Relaxed crystal structures

LiNiVO4 (P4322), relaxed in r2SCAN+U:
{"group": "P4_322", "cell": {"a": 5.79, "c": 8.214}, "sites": [["Li", "4a", 0, 0.2377, 0], ["Ni", "4b", 0.5, 0.2421, 0], ["V", "4c", 0.2535, 0.2535, 0.625], ["O", "8d", 0.0097, 0.2553, 0.7423], ["O", "8d", 0.4967, 0.2553, 0.7506]]}
